Relaxed surfaces of La3Ti2Zr4N9 (C2/m)

Miller indices refer to the conventional cell with roughly a = 5.6 Å, b = 9.7 Å, c = 8.4 Å, beta = 90.2°. A slab's termination, or an adsorbate's site, needn't be the most stable one. Unless it was free, the lattice is the bulk crystal's, which may come from another functional.

A (13-2) slab (15 La, 45 N, 10 Ti and 20 Zr atoms), relaxed in PBEsol:
90
Lattice="9.7136 0 0 -0.0143 10.1268 0 0 0 25.5309" pbc="T T F"
N 6.471 3.571 7.892
La 8.087 1.417 7.999
La 1.614 1.506 7.994
La 4.844 1.459 8.02
N 0.107 3.645 7.956
N 3.142 3.615 7.979
Zr 8.107 5.031 8.147
Zr 4.845 4.991 8.158
N 3.207 6.617 8.164
N 6.506 6.653 8.235
N 9.668 6.652 8.208
N 6.531 9.601 8.229
N 9.613 9.588 8.233
Ti 1.626 4.904 8.265
Zr 1.579 8.156 8.313
Zr 4.867 8.179 8.335
N 3.216 9.652 8.264
Ti 8.062 8.205 8.45
N 1.612 5.03 10.22
N 4.901 5.09 10.238
N 8.038 5.078 10.233
La 3.237 3.046 10.449
La 9.701 3.041 10.427
La 6.466 3.055 10.413
Ti 6.492 6.513 10.435
Zr 9.687 6.546 10.446
Zr 3.228 6.552 10.445
N 4.844 8.148 10.425
N 8.049 8.128 10.435
N 1.631 8.177 10.443
N 1.672 1.081 10.53
N 4.785 1.067 10.544
Zr -0.011 9.789 10.496
Ti 3.191 9.849 10.462
Zr 6.46 9.785 10.492
N 8.084 1.127 10.617
N 6.456 6.632 12.508
N 0.061 6.698 12.614
N 3.163 6.688 12.619
Ti 1.628 8.088 12.745
Zr 4.834 8.134 12.718
Zr 8.075 8.144 12.719
N 3.184 9.681 12.706
Zr 1.613 1.163 12.812
Zr 4.854 1.172 12.813
Ti 8.06 1.219 12.786
La 1.61 4.656 12.777
La 4.844 4.653 12.765
La 8.078 4.651 12.754
N 9.694 9.717 12.765
N 6.49 9.752 12.825
N 6.525 2.618 12.912
N 9.627 2.609 12.917
N 3.232 2.675 13.023
N 1.604 8.179 14.914
N 4.903 8.239 14.987
N 8.016 8.226 15.001
Zr 3.214 9.648 15.039
Zr 9.685 9.644 15.035
N 8.057 1.13 15.088
N 1.639 1.178 15.096
N 4.844 1.158 15.105
Zr 0.001 2.76 15.085
Ti 3.196 2.793 15.096
Zr 6.461 2.754 15.086
La 3.222 6.252 15.118
La 6.451 6.26 15.082
La 9.701 6.266 15.104
Ti 6.483 9.584 15.069
N 1.651 4.229 15.297
N 4.788 4.217 15.293
N 8.076 4.277 15.31
Ti 1.626 1.102 17.08
Zr 4.822 1.127 17.196
Zr 8.109 1.151 17.218
N 0.02 2.655 17.323
N 3.182 2.654 17.296
Ti 8.062 4.402 17.266
N 0.061 9.846 17.298
N 3.143 9.832 17.302
N 6.458 9.781 17.266
N 6.481 2.69 17.367
Zr 1.581 4.275 17.384
Zr 4.843 4.315 17.373
La 4.844 7.847 17.511
La 8.075 7.8 17.537
La 1.601 7.89 17.532
N 3.217 5.736 17.639
N 6.546 5.692 17.552
N 9.581 5.662 17.575

A (101) slab (15 La, 45 N, 10 Ti and 20 Zr atoms), relaxed in PBEsol:
90
Lattice="9.7009 0 0 0 10.1253 0 0 0 25.5189" pbc="T T F"
N 0 6.659 7.902
La 1.617 4.569 8.003
La 4.85 4.576 7.959
La 8.084 4.569 8.003
N 3.332 6.738 7.951
N 6.369 6.738 7.951
Zr 1.641 8.101 8.144
Zr 8.059 8.101 8.144
N 0 2.642 8.247
N 3.312 2.573 8.223
N 6.389 2.573 8.223
N 0 9.737 8.166
N 3.293 9.739 8.194
N 6.407 9.739 8.194
Zr 1.632 1.157 8.319
Zr 8.069 1.157 8.319
Ti 4.85 8.053 8.256
Ti 4.85 1.167 8.435
N 4.85 8.126 10.212
N 1.565 8.199 10.231
N 8.136 8.199 10.231
N 1.561 1.133 10.415
N 8.139 1.133 10.415
Ti 0 2.819 10.424
La 3.226 6.146 10.422
La 6.475 6.146 10.422
La 0 6.171 10.423
Ti 0 9.632 10.426
Zr 3.243 9.653 10.437
Zr 6.458 9.653 10.437
N 4.85 1.14 10.464
Zr 3.253 2.778 10.488
Zr 6.448 2.778 10.488
N 1.549 4.178 10.533
N 8.152 4.178 10.533
N 4.85 4.244 10.583
N 0 9.741 12.511
N 3.285 9.801 12.608
N 6.416 9.801 12.608
Zr 1.602 1.115 12.708
Ti 4.85 1.095 12.69
Zr 8.099 1.115 12.708
N 0 2.7 12.759
N 3.292 2.7 12.759
N 6.409 2.7 12.759
Zr 1.602 4.286 12.811
Ti 4.85 4.306 12.829
Zr 8.099 4.286 12.811
La 1.607 7.763 12.759
La 4.85 7.763 12.759
La 8.094 7.763 12.759
N 3.285 5.725 12.911
N 6.416 5.725 12.911
N 0 5.785 13.008
N 4.85 1.156 14.936
N 1.549 1.223 14.986
N 8.152 1.223 14.986
Zr 3.253 2.623 15.031
Zr 6.448 2.623 15.031
Ti 0 2.582 15.095
N 1.561 4.268 15.104
N 4.85 4.261 15.055
N 8.139 4.268 15.104
Ti 0 5.894 15.092
Zr 3.243 5.873 15.082
Zr 6.458 5.873 15.082
La 0 9.355 15.096
La 3.226 9.38 15.097
La 6.475 9.38 15.097
N 1.565 7.327 15.288
N 8.136 7.327 15.288
N 4.85 7.4 15.306
Ti 4.85 4.234 17.084
Zr 1.632 4.244 17.2
Zr 8.069 4.244 17.2
N 0 2.759 17.272
N 3.312 2.827 17.296
N 6.389 2.827 17.296
N 3.293 5.787 17.325
N 6.407 5.787 17.325
Ti 4.85 7.473 17.263
N 0 5.789 17.352
Zr 1.641 7.425 17.374
Zr 8.059 7.425 17.374
La 1.617 0.832 17.516
La 8.084 0.832 17.516
La 4.85 0.825 17.56
N 3.332 8.788 17.568
N 6.369 8.788 17.568
N 0 8.867 17.616

A (001) slab (12 La, 36 N, 8 Ti and 16 Zr atoms), relaxed in PBEsol with the first 42 atoms held:
72
Lattice="5.6033 0 0 0.0147 9.7136 0 0 0 32.5063" pbc="T T F"
N 2.759 1.641 12.037
N 0.047 3.21 12.037
N 2.807 4.854 12.037
N 5.568 6.498 12.037
N 2.856 8.067 12.037
N 5.616 9.711 12.037
Zr 1.86 0.006 13.334
Zr 4.681 1.615 13.334
Zr 4.669 4.863 13.334
Zr 1.887 6.472 13.334
Ti 1.861 3.217 13.398
Ti 4.669 8.074 13.398
N 0.968 1.673 14.469
N 3.665 3.231 14.453
N 0.973 4.788 14.453
N 3.777 6.53 14.469
N 0.87 8.088 14.453
N 3.782 9.644 14.453
La 2.803 1.612 16.253
La 5.603 3.233 16.253
La 2.806 4.851 16.253
La 5.612 6.469 16.253
La 2.808 8.09 16.253
La 5.615 9.708 16.253
N 1.835 3.172 18.037
N 4.644 8.029 18.037
N 1.829 0.057 18.053
N 4.741 1.614 18.053
N 4.638 4.914 18.053
N 1.947 6.471 18.053
Ti 0.942 1.628 19.108
Ti 3.751 6.485 19.108
Zr 3.724 3.23 19.173
Zr 0.942 4.839 19.173
Zr 0.93 8.087 19.173
Zr 3.751 9.696 19.173
N 2.756 1.635 20.47
N 0.043 3.204 20.47
N 2.804 4.848 20.47
N 5.565 6.492 20.47
N 2.852 8.061 20.47
N 5.613 9.705 20.47
La 0.076 0.493 8.103
La 2.916 4.627 8.129
La 2.853 8.07 8.066
N 1.841 0.033 9.526
N 2.018 6.431 9.515
N 4.657 8.181 9.492
N 1.902 3.237 9.634
N 4.819 1.62 9.724
N 4.551 4.928 9.671
Zr 0.91 4.872 10.696
Ti 3.795 6.498 10.741
Zr 0.881 8.074 10.717
Zr 3.706 0.009 10.771
Ti 1.034 1.748 10.785
Zr 3.782 3.19 10.782
Zr 4.761 1.605 21.739
Ti 2.009 3.166 21.75
Ti 4.575 8.172 21.696
Zr 4.637 4.869 21.756
Zr 1.896 6.458 21.834
Zr 1.825 9.68 21.762
N 3.828 6.594 22.805
N 0.795 8.06 22.807
N 3.763 9.661 22.849
N 1.038 1.692 22.967
N 3.736 3.151 23.014
N 0.823 5.001 23.089
La 2.881 1.298 24.41
La 0.078 3.32 24.428
La 5.391 6.927 24.381

A (001) slab (12 La, 36 N, 8 Ti and 16 Zr atoms), relaxed in PBEsol:
72
Lattice="5.6033 0 0 0.0147 9.7136 0 0 0 32.5063" pbc="T T F"
La 2.77 4.83 8.013
La 0.06 2.799 8.096
La 5.601 6.73 8.075
N 4.672 4.859 9.448
N 1.896 6.45 9.529
N 1.818 3.18 9.568
N 4.805 1.638 9.731
N 4.687 7.962 9.681
N 1.84 0.097 9.797
Zr 3.815 9.677 10.582
Ti 1.066 1.531 10.75
Zr 3.69 3.24 10.734
Ti 3.711 6.454 10.7
Zr 1.023 8.116 10.744
Zr 0.868 4.837 10.756
N 2.771 1.633 12.041
N 2.801 4.855 12.041
N 2.885 8.062 12.033
N 5.607 9.701 12.022
N 0.045 3.236 12.076
N 5.576 6.488 12.05
Zr 4.67 1.624 13.301
Zr 4.664 4.861 13.349
Zr 1.885 6.463 13.336
Zr 1.898 9.711 13.328
Ti 1.843 3.238 13.411
Ti 4.663 8.06 13.356
N 0.883 8.089 14.448
N 3.797 9.641 14.443
N 0.974 1.67 14.456
N 3.656 3.226 14.451
N 0.963 4.79 14.465
N 3.769 6.535 14.469
La 2.804 1.614 16.25
La 5.617 9.708 16.239
La 5.601 3.231 16.256
La 2.803 4.85 16.267
La 5.61 6.467 16.252
La 2.81 8.092 16.254
N 1.839 0.055 18.041
N 4.652 8.024 18.037
N 4.749 1.619 18.056
N 1.828 3.176 18.05
N 4.624 4.918 18.063
N 1.934 6.47 18.059
Ti 0.959 1.607 19.095
Zr 3.735 3.221 19.205
Zr 0.919 4.847 19.178
Ti 3.757 6.499 19.15
Zr 0.932 8.096 19.171
Zr 3.757 9.698 19.157
N 2.757 1.609 20.431
N 0.031 3.212 20.466
N 2.813 4.858 20.484
N 5.535 6.496 20.473
N 2.845 8.07 20.456
N 0.016 9.704 20.465
Zr 1.935 0.008 21.75
Zr 4.715 1.605 21.773
Ti 1.736 3.314 21.756
Zr 1.794 6.443 21.762
Ti 4.709 8.105 21.807
Zr 4.605 4.882 21.925
N 0.962 4.749 22.71
N 3.601 3.208 22.775
N 3.733 6.597 22.825
N 0.984 1.665 22.938
N 0.921 8.108 22.977
N 3.749 9.7 23.058
La 2.742 2.046 24.411
La 2.819 7.829 24.431
La 0.032 0.015 24.493
